Relaxed structures from a DFT study of the reaction N2H4* → NH2NH* + H* on Ir(111) precovered with 7.8 NH per nm²

They can include metastable forms and reference structures, such as a clean host or a free molecule. Learned potentials proposed many of the starting structures, and made any amorphous part.

A slab (H8Ir96N8), relaxed in rev-vdW-DF2 with the first 64 atoms held:
112
Lattice="10.9144 0 0 -5.4572 9.4522 0 0 0 27.5" pbc="T T F"
Ir 1.364 0.788 6
Ir 4.093 0.788 6
Ir 6.822 0.788 6
Ir 9.55 0.788 6
Ir 0 3.151 6
Ir 2.729 3.151 6
Ir 5.457 3.151 6
Ir 8.186 3.151 6
Ir -1.364 5.514 6
Ir 1.364 5.514 6
Ir 4.093 5.514 6
Ir 6.822 5.514 6
Ir -2.729 7.877 6
Ir 0 7.877 6
Ir 2.729 7.877 6
Ir 5.457 7.877 6
Ir 0 0 8.228
Ir 2.729 0 8.228
Ir 5.457 0 8.228
Ir 8.186 0 8.228
Ir -1.364 2.363 8.228
Ir 1.364 2.363 8.228
Ir 4.093 2.363 8.228
Ir 6.822 2.363 8.228
Ir -2.729 4.726 8.228
Ir 0 4.726 8.228
Ir 2.729 4.726 8.228
Ir 5.457 4.726 8.228
Ir -4.093 7.089 8.228
Ir -1.364 7.089 8.228
Ir 1.364 7.089 8.228
Ir 4.093 7.089 8.228
Ir 0 1.575 10.456
Ir 2.729 1.575 10.456
Ir 5.457 1.575 10.456
Ir 8.186 1.575 10.456
Ir -1.364 3.938 10.456
Ir 1.364 3.938 10.456
Ir 4.093 3.938 10.456
Ir 6.822 3.938 10.456
Ir -2.729 6.301 10.456
Ir 0 6.301 10.456
Ir 2.729 6.301 10.456
Ir 5.457 6.301 10.456
Ir -4.093 8.665 10.456
Ir -1.364 8.665 10.456
Ir 1.364 8.665 10.456
Ir 4.093 8.665 10.456
Ir 1.364 0.788 12.684
Ir 4.093 0.788 12.684
Ir 6.822 0.788 12.684
Ir 9.55 0.788 12.684
Ir 0 3.151 12.684
Ir 2.729 3.151 12.684
Ir 5.457 3.151 12.684
Ir 8.186 3.151 12.684
Ir -1.364 5.514 12.684
Ir 1.364 5.514 12.684
Ir 4.093 5.514 12.684
Ir 6.822 5.514 12.684
Ir -2.729 7.877 12.684
Ir 0 7.877 12.684
Ir 2.729 7.877 12.684
Ir 5.457 7.877 12.684
Ir 0.003 0.001 14.902
Ir 2.719 0.011 14.925
Ir 8.196 0.009 14.914
Ir 1.354 2.366 14.873
Ir 4.094 2.357 14.934
Ir 6.821 2.373 14.896
Ir 9.545 2.364 14.922
Ir 0.001 4.71 14.916
Ir 2.741 4.716 14.886
Ir 5.462 4.726 14.899
Ir 8.18 4.732 14.924
Ir -4.087 7.088 14.944
Ir -1.361 7.088 14.864
Ir 1.362 7.086 14.875
Ir 4.105 7.085 14.885
Ir -0.016 9.447 14.887
Ir 2.681 6.337 17.043
Ir 5.466 1.5 17.122
Ir -0.015 1.588 17.13
Ir 1.395 3.966 17.124
Ir 0.098 6.319 17.127
Ir 1.349 8.594 17.115
Ir 4.057 8.624 17.117
Ir -1.33 8.672 17.128
Ir 8.243 1.474 17.244
Ir -1.246 3.888 17.228
Ir 4.128 3.944 17.206
Ir 6.813 3.937 17.197
Ir 5.43 6.244 17.206
Ir -2.667 6.282 17.24
Ir 2.797 1.604 17.275
Ir -4.101 8.653 17.328
N 6.788 0.674 18.418
N 1.32 0.877 18.438
N 8.226 3.111 18.402
N -1.196 5.508 18.414
N 5.321 7.828 18.446
N 2.72 3.245 18.451
N 5.472 4.699 18.501
N -2.601 7.887 18.456
H 6.797 0.646 19.441
H 8.208 3.126 19.428
H -1.189 5.513 19.439
H 1.313 0.875 19.464
H 2.754 3.263 19.475
H 5.442 4.703 19.528
H 5.315 7.801 19.471
H -2.586 7.884 19.483
